Relaxed surfaces of RbSi14Ni14Cl14Y21 (P-6)

Miller indices refer to the conventional cell with roughly a = 10.5 Å, c = 15.6 Å. A slab's termination, or an adsorbate's site, needn't be the most stable one. Unless it was free, the lattice is the bulk crystal's, which may come from another functional.

A (21-30) slab (56 Cl, 56 Ni, 4 Rb, 56 Si and 84 Y atoms), relaxed in r2SCAN+rVV10 with the first 91 atoms held:
256
Lattice="15.6607 0 0 0 27.6798 0 0 0 29.4337" pbc="T T F"
Cl 2.31 6.223 12.333
Ni 5.903 6.215 12.345
Ni 9.757 6.215 12.345
Cl 13.35 6.223 12.333
Si 5.802 18.92 12.507
Si 9.858 18.92 12.507
Y 3.976 3.954 12.675
Y 7.83 3.954 12.675
Y 11.684 3.954 12.675
Cl 2.293 16.66 12.848
Ni 5.893 16.662 12.835
Ni 9.768 16.662 12.835
Cl 13.368 16.66 12.848
Si 5.797 1.7 13.008
Si 9.863 1.7 13.008
Y 4.021 14.397 13.153
Y 7.83 14.407 13.164
Y 11.639 14.397 13.153
Cl 2.293 27.109 13.319
Ni 5.893 27.119 13.327
Ni 9.768 27.119 13.327
Cl 13.368 27.109 13.319
Si 5.802 12.143 13.497
Si 9.858 12.143 13.497
Y 4.021 24.849 13.667
Y 11.639 24.849 13.667
Y 7.83 24.854 13.652
Cl 2.314 9.886 13.817
Ni 5.906 9.886 13.817
Ni 9.755 9.886 13.817
Cl 13.347 9.886 13.817
Si 5.797 22.587 13.981
Si 9.863 22.587 13.981
Y 3.993 7.633 14.126
Y 7.83 7.625 14.141
Y 11.668 7.633 14.126
Cl 2.31 20.318 14.306
Ni 5.903 20.332 14.307
Ni 9.757 20.332 14.307
Cl 13.35 20.318 14.306
Si 5.797 5.37 14.461
Si 9.863 5.37 14.461
Y 4.021 18.091 14.631
Y 7.83 18.076 14.635
Y 11.639 18.091 14.631
Cl 2.31 3.116 14.811
Ni 5.903 3.11 14.799
Ni 9.757 3.11 14.799
Cl 13.35 3.116 14.811
Rb 0 15.817 14.958
Si 5.803 15.817 14.958
Si 9.857 15.817 14.958
Y 7.83 0.85 15.122
Y 3.993 0.858 15.136
Y 11.668 0.858 15.136
Cl 2.293 13.568 15.284
Ni 5.893 13.556 15.288
Ni 9.768 13.556 15.288
Cl 13.368 13.568 15.284
Si 5.802 26.274 15.447
Si 9.858 26.274 15.447
Y 3.993 11.28 15.613
Y 7.83 11.296 15.613
Y 11.668 11.28 15.613
Cl 2.31 24.017 15.758
Ni 5.903 24.01 15.769
Ni 9.757 24.01 15.769
Cl 13.35 24.017 15.758
Si 5.802 9.034 15.932
Si 9.858 9.034 15.932
Y 3.976 21.748 16.1
Y 7.83 21.748 16.1
Y 11.684 21.748 16.1
Cl 2.293 6.774 16.272
Ni 5.893 6.776 16.26
Ni 9.768 6.776 16.26
Cl 13.368 6.774 16.272
Si 5.797 19.494 16.433
Si 9.863 19.494 16.433
Y 4.021 4.511 16.577
Y 7.83 4.522 16.589
Y 11.639 4.511 16.577
Cl 2.293 17.224 16.744
Cl 13.368 17.224 16.744
Ni 5.893 17.233 16.752
Ni 9.768 17.233 16.752
Si 5.802 2.257 16.921
Si 9.858 2.257 16.921
Y 4.021 14.963 17.091
Y 7.83 14.968 17.076
Y 11.639 14.963 17.091
Cl 2.623 22.839 7.964
Cl 13.037 22.839 7.964
Si 6.652 7.979 8.141
Si 9.008 7.979 8.141
Ni 6.576 22.736 8.132
Ni 9.084 22.736 8.132
Y 7.83 20.351 8.364
Y 4.126 20.681 8.436
Y 11.535 20.681 8.436
Cl 2.54 5.605 8.48
Cl 13.121 5.605 8.48
Si 5.719 18.339 8.499
Si 9.942 18.339 8.499
Ni 6.512 5.753 8.599
Ni 9.148 5.753 8.599
Y 7.83 3.264 8.844
Y 4.132 3.458 8.893
Y 11.528 3.458 8.893
Si 5.789 1.157 8.974
Si 9.872 1.157 8.974
Ni 6.001 16.164 9.06
Ni 9.66 16.164 9.06
Cl 2.295 15.862 9.224
Cl 13.366 15.862 9.224
Y 7.83 13.798 9.336
Y 4.099 13.906 9.402
Y 11.562 13.906 9.402
Si 5.803 11.585 9.541
Si 9.858 11.585 9.541
Ni 5.958 26.646 9.524
Ni 9.703 26.646 9.524
Cl 2.352 26.361 9.612
Cl 13.308 26.361 9.612
Y 4.139 24.292 9.683
Y 11.521 24.292 9.683
Ni 6.15 9.366 9.843
Ni 9.511 9.366 9.843
Y 7.83 24.36 9.897
Y 4.278 7.177 9.963
Y 11.383 7.177 9.963
Cl 2.364 9.118 10.055
Cl 13.297 9.118 10.055
Si 5.9 22.001 10.131
Si 9.761 22.001 10.131
Rb 0 6.887 10.165
Cl 2.331 19.802 10.324
Cl 13.329 19.802 10.324
Ni 5.9 19.735 10.364
Ni 9.761 19.735 10.364
Si 5.847 4.779 10.581
Si 9.813 4.779 10.581
Y 7.83 6.972 10.634
Y 3.953 17.479 10.638
Y 11.708 17.479 10.638
Y 7.83 17.501 10.682
Cl 2.331 2.567 10.779
Cl 13.329 2.567 10.779
Ni 5.885 2.508 10.855
Ni 9.776 2.508 10.855
Y 4.002 0.253 11.127
Y 11.658 0.253 11.127
Si 5.849 15.249 11.092
Si 9.812 15.249 11.092
Y 7.83 0.291 11.167
Cl 2.337 12.971 11.371
Ni 5.892 12.972 11.356
Ni 9.768 12.972 11.356
Cl 13.324 12.971 11.371
Y 3.963 10.687 11.617
Y 11.698 10.687 11.617
Rb 0 25.58 11.608
Si 5.801 25.7 11.566
Si 9.859 25.7 11.566
Y 7.83 10.752 11.699
Cl 2.373 23.422 11.825
Cl 13.288 23.422 11.825
Ni 5.923 23.44 11.861
Ni 9.737 23.44 11.861
Si 5.798 8.51 12.021
Si 9.863 8.51 12.021
Y 4.007 21.163 12.191
Y 11.653 21.163 12.191
Y 7.83 21.132 12.26
Ni 5.945 0.006 17.233
Ni 9.716 0.006 17.233
Cl 2.34 27.666 17.209
Cl 13.32 27.666 17.209
Si 5.847 12.686 17.381
Si 9.814 12.686 17.381
Y 4 25.416 17.54
Y 7.83 25.401 17.479
Y 11.661 25.416 17.54
Ni 5.902 10.425 17.795
Ni 9.758 10.425 17.795
Cl 2.356 10.458 17.815
Cl 13.304 10.458 17.815
Si 5.862 23.162 17.877
Si 9.798 23.162 17.877
Y 4.017 8.194 18.136
Y 7.83 8.212 18.074
Y 11.643 8.194 18.136
Rb 0 5.828 18.274
Si 5.855 5.903 18.336
Si 9.806 5.903 18.336
Cl 2.388 20.94 18.332
Ni 5.916 20.89 18.277
Ni 9.745 20.89 18.277
Cl 13.273 20.94 18.332
Y 7.83 18.631 18.55
Y 4.013 18.634 18.647
Y 11.648 18.634 18.647
Ni 5.891 3.643 18.754
Ni 9.77 3.643 18.754
Cl 2.343 3.66 18.773
Cl 13.317 3.66 18.773
Si 5.843 16.343 18.83
Si 9.817 16.343 18.83
Y 7.83 1.449 19.046
Y 3.993 1.371 19.084
Y 11.668 1.371 19.084
Cl 2.367 14.058 19.232
Ni 5.937 14.099 19.169
Ni 9.723 14.099 19.169
Cl 13.294 14.058 19.232
Si 5.859 26.808 19.27
Si 9.802 26.808 19.27
Y 4.144 11.874 19.537
Y 11.516 11.874 19.537
Y 7.83 11.845 19.675
Cl 2.422 24.456 19.8
Ni 5.999 24.539 19.771
Ni 9.662 24.539 19.771
Cl 13.239 24.456 19.8
Si 5.833 9.585 19.919
Si 9.828 9.585 19.919
Ni 6.053 7.345 20.046
Ni 9.607 7.345 20.046
Y 4.23 22.317 19.954
Y 11.43 22.317 19.954
Cl 2.34 7.075 20.056
Cl 13.32 7.075 20.056
Y 7.83 22.348 20.085
Y 7.83 5.005 20.44
Y 4.18 5.103 20.388
Y 11.48 5.103 20.388
Si 5.921 20.067 20.439
Si 9.74 20.067 20.439
Cl 2.338 17.527 20.483
Cl 13.323 17.527 20.483
Ni 6.037 17.821 20.507
Ni 9.624 17.821 20.507
Y 4.097 15.552 20.845
Y 11.564 15.552 20.845
Cl 2.318 0.238 20.917
Cl 13.343 0.238 20.917
Si 5.814 2.821 20.913
Si 9.847 2.821 20.913
Ni 6.035 0.554 21.019
Ni 9.626 0.554 21.019
Y 7.83 15.467 20.966
Y 4.157 26.05 21.229
Y 11.504 26.05 21.229
Si 5.821 13.386 21.332
Si 9.839 13.386 21.332
Y 7.83 25.965 21.26

A (30-31) slab (56 Cl, 56 Ni, 4 Rb, 56 Si and 84 Y atoms), relaxed in r2SCAN+rVV10 with the first 163 atoms held:
256
Lattice="10.462 0 0 5.231 47.8476 0 0 0 32.1292" pbc="T T F"
Si 7.469 39.945 12.328
Ni 2.986 3.99 12.427
Si 8.223 19.846 12.403
Y 10.462 21.922 12.373
Y 0.729 2.041 12.497
Cl 9.697 11.555 12.577
Cl 8.971 32.21 12.581
Y 7.487 9.795 12.666
Ni 5.231 39.761 12.737
Si 5.231 7.963 12.756
Si 11.215 35.71 12.841
Y 13.451 37.789 12.799
Y 3.726 17.939 12.912
Ni 5.982 19.857 12.852
Cl 6.718 0.21 13.012
Cl 12.718 27.422 13.006
Y 10.462 25.706 13.102
Y 0.745 5.81 13.219
Ni 2.986 7.794 13.16
Si 8.223 23.838 13.173
Si 8.965 3.735 13.266
Y 6.731 33.78 13.324
Ni 8.969 35.735 13.274
Cl 5.231 43.288 13.417
Cl 9.697 16.093 13.452
Y 13.463 41.555 13.536
Y 3.735 21.677 13.646
Ni 5.982 23.661 13.586
Si 11.215 39.703 13.611
Ni 6.724 3.743 13.704
Si 11.948 19.599 13.684
Y 4.48 1.822 13.783
Cl 2.999 11.329 13.842
Rb 5.231 13.662 13.855
Cl 12.718 31.959 13.881
Si 8.965 7.718 14.034
Y 11.191 9.577 13.95
Ni 8.969 39.519 14.004
Ni 9.71 19.622 14.127
Si 4.49 35.472 14.106
Y 6.728 37.545 14.066
Y 7.487 17.693 14.189
Cl 5.976 27.194 14.278
Cl 5.231 47.832 14.293
Ni 6.724 7.548 14.438
Y 3.726 25.419 14.355
Si 2.238 3.492 14.525
Y 4.486 5.565 14.49
Si 11.948 23.591 14.454
Y 10.462 33.515 14.608
Ni 12.707 35.489 14.553
Cl 2.999 15.832 14.71
Cl 8.971 43.05 14.671
Y 6.731 41.316 14.777
Y 7.471 21.432 14.912
Ni 9.71 23.406 14.856
Si 4.49 39.455 14.874
Y 8.232 1.549 15.048
Ni 10.462 3.511 14.974
Si 5.231 19.36 14.954
Cl 6.718 11.085 15.109
Cl 5.976 31.697 15.146
Y 4.48 9.302 15.226
Si 2.238 7.475 15.294
Y 10.462 37.3 15.338
Ni 12.707 39.273 15.283
Ni 2.986 19.367 15.392
Si 8.223 35.223 15.369
Y 11.191 17.418 15.462
Cl 9.697 26.933 15.542
Cl 8.971 47.587 15.546
Y 7.487 25.173 15.632
Ni 10.462 7.291 15.703
Si 5.231 23.341 15.722
Si 5.984 3.24 15.807
Y 8.22 5.319 15.764
Ni 5.982 35.234 15.818
Y 3.726 33.316 15.878
Cl 6.718 15.588 15.977
Cl 12.718 42.799 15.971
Ni 2.986 23.171 16.126
Si 8.223 39.216 16.139
Y 10.462 41.084 16.068
Ni 3.738 3.265 16.24
Si 8.965 19.113 16.231
Y 11.207 21.187 16.184
Y 1.5 1.31 16.289
Cl 10.462 10.818 16.383
Cl 9.697 31.47 16.417
Y 8.232 9.085 16.502
Si 5.984 7.233 16.577
Si 11.948 34.976 16.649
Y 14.197 37.054 16.611
Ni 5.982 39.039 16.551
Y 4.48 17.199 16.749
Ni 6.724 19.121 16.669
Cl 2.999 26.706 16.808
Rb 5.231 29.039 16.821
Cl 12.718 47.336 16.846
Y 11.191 24.954 16.916
Y 1.497 5.075 17.031
Ni 3.738 7.049 16.97
Si 8.965 23.095 16.999
Si 9.721 3.001 17.071
Ni 9.71 34.999 17.092
Y 7.487 33.07 17.155
Cl 5.976 42.571 17.244
Cl 10.462 15.362 17.259
Y 14.188 40.796 17.32
Ni 6.724 22.925 17.403
Si 11.948 38.969 17.419
Ni 7.476 3.018 17.519
Si 2.238 18.87 17.491
Y 4.486 20.942 17.456
Y 5.231 1.045 17.574
Cl 3.74 10.579 17.637
Y 1.5 8.846 17.742
Cl 13.461 31.209 17.676
Si 9.721 6.984 17.839
Ni 9.71 38.783 17.822
Ni 10.462 18.888 17.939
Si 5.231 34.737 17.92
Y 7.471 36.81 17.878
Y 8.232 16.926 18.014
Cl 6.718 26.462 18.074
Cl 5.976 47.074 18.112
Ni 7.476 6.802 18.248
Y 4.48 24.679 18.191
Si 2.992 2.753 18.334
Y 5.231 4.829 18.304
Si 12.7 22.853 18.259
Y 11.191 32.796 18.428
Ni 13.448 34.744 18.358
Cl 3.74 15.117 18.512
Cl 9.697 42.31 18.508
Y 7.487 40.55 18.597
Y 8.22 20.696 18.73
Ni 10.462 22.668 18.668
Si 5.231 38.718 18.687
Y 8.957 0.846 18.843
Ni 0.751 2.764 18.783
Si 5.984 18.618 18.772
Cl 7.487 10.329 18.937
Cl 6.718 30.965 18.943
Y 5.231 8.613 19.033
Si 2.992 6.745 19.104
Y 11.207 36.564 19.15
Ni 13.448 38.549 19.091
Ni 3.738 18.642 19.205
Si 8.965 34.49 19.197
Y 11.962 16.687 19.254
Cl 10.462 26.195 19.348
Cl 9.697 46.847 19.383
Ni 0.751 6.568 19.517
Si 5.984 22.61 19.542
Y 8.232 24.462 19.467
Si 6.717 2.506 19.615
Y 8.966 4.584 19.577
Ni 6.724 34.498 19.635
Y 4.48 32.577 19.714
Cl 13.461 42.084 19.773
Rb 5.231 44.416 19.786
Y 11.191 40.332 19.881
Cl 2.227 1.595 7.952
Y 10.472 2.766 8.921
Si 8.217 4.394 9.324
Cl 5.793 0.809 9.509
Y 10.248 6.471 9.661
Cl 2.206 11.685 9.921
Y 3.773 2.591 9.97
Ni 6.045 4.517 10.002
Si 8.229 8.524 10.141
Cl 9.713 0.671 10.449
Y 10.47 10.212 10.357
Si 1.508 4.263 10.718
Ni 6.048 8.171 10.69
Cl 8.203 43.437 10.704
Y 3.759 6.264 10.838
Cl 2.167 16.952 10.909
Ni 9.685 4.224 11.144
Si 14.211 40.139 11.057
Rb 10.284 45.948 11.107
Y 7.424 2.286 11.171
Y 5.981 41.906 11.211
Y 3.761 10.009 11.408
Si 1.513 8.165 11.468
Cl 5.873 11.711 11.489
Cl 5.07 32.458 11.577
Si 7.54 36.132 11.635
Ni 12.047 39.928 11.565
Cl 2.962 0.49 11.735
Y 9.752 38.035 11.695
Y 7.44 6.056 11.906
Ni 9.697 8.019 11.879
Y 10.442 18.166 11.875
Si 5.218 3.975 12.019
Ni 5.366 36 12.122
Y 13.514 34.01 12.254
Y 9.701 41.738 12.311
Cl 5.872 16.348 12.378
Cl 11.801 43.487 12.415
Ni 3.764 22.333 19.802
Y 11.895 20.439 19.894
Si 9.768 18.334 20.045
Si 8.96 38.434 19.954
Ni 4.469 2.604 20.116
Y 2.25 0.608 20.216
Ni 7.568 18.168 20.242
Y 8.993 8.277 20.251
Cl 11.17 10.046 20.258
Cl 10.437 30.754 20.292
Si 6.729 6.444 20.415
Cl 3.499 25.976 20.404
Si 12.684 34.3 20.412
Y 4.486 36.327 20.387
Ni 6.692 38.276 20.449
Y 11.99 24.181 20.548
Ni 4.52 6.16 20.654
Y 2.248 4.316 20.849
Si 9.761 22.37 20.814
Cl 13.419 46.613 20.8
Si 10.427 2.343 20.855
Y 8.253 32.395 20.971
Ni 10.468 34.276 20.954
Ni 7.57 22.48 21.075
Cl 6.714 41.797 21.097
Si 12.679 38.192 21.163
Y 4.47 40.028 21.197
Y 5.968 0.482 21.308
Ni 8.181 2.263 21.349
Cl 4.25 9.848 21.275
Cl 3.503 30.558 21.283
Y 2.294 8.053 21.402
Si 10.552 6.209 21.661
Ni 10.463 38.001 21.673
Si 5.989 34.07 21.773
Y 8.256 36.043 21.8
Ni 8.346 6.06 21.881
Cl 6.434 46.449 21.854
Y 6.072 4.014 22.006
Y 12.013 32.195 22.076
Ni 3.759 34.212 22.058
Si 3.806 2.096 22.272
Ni 1.564 2.088 22.398
Y 8.243 39.701 22.402
Cl 10.414 41.506 22.374
Y 9.736 0.374 22.515
Si 5.962 37.856 22.574
Ni 14.19 37.652 22.749
Y 11.923 35.832 22.895
Si 9.783 33.741 23.068
Ni 7.577 33.576 23.232
Cl 13.937 41.347 23.382
Y 11.998 39.5 23.504
Si 9.791 37.683 23.846
Ni 7.585 37.773 24.074
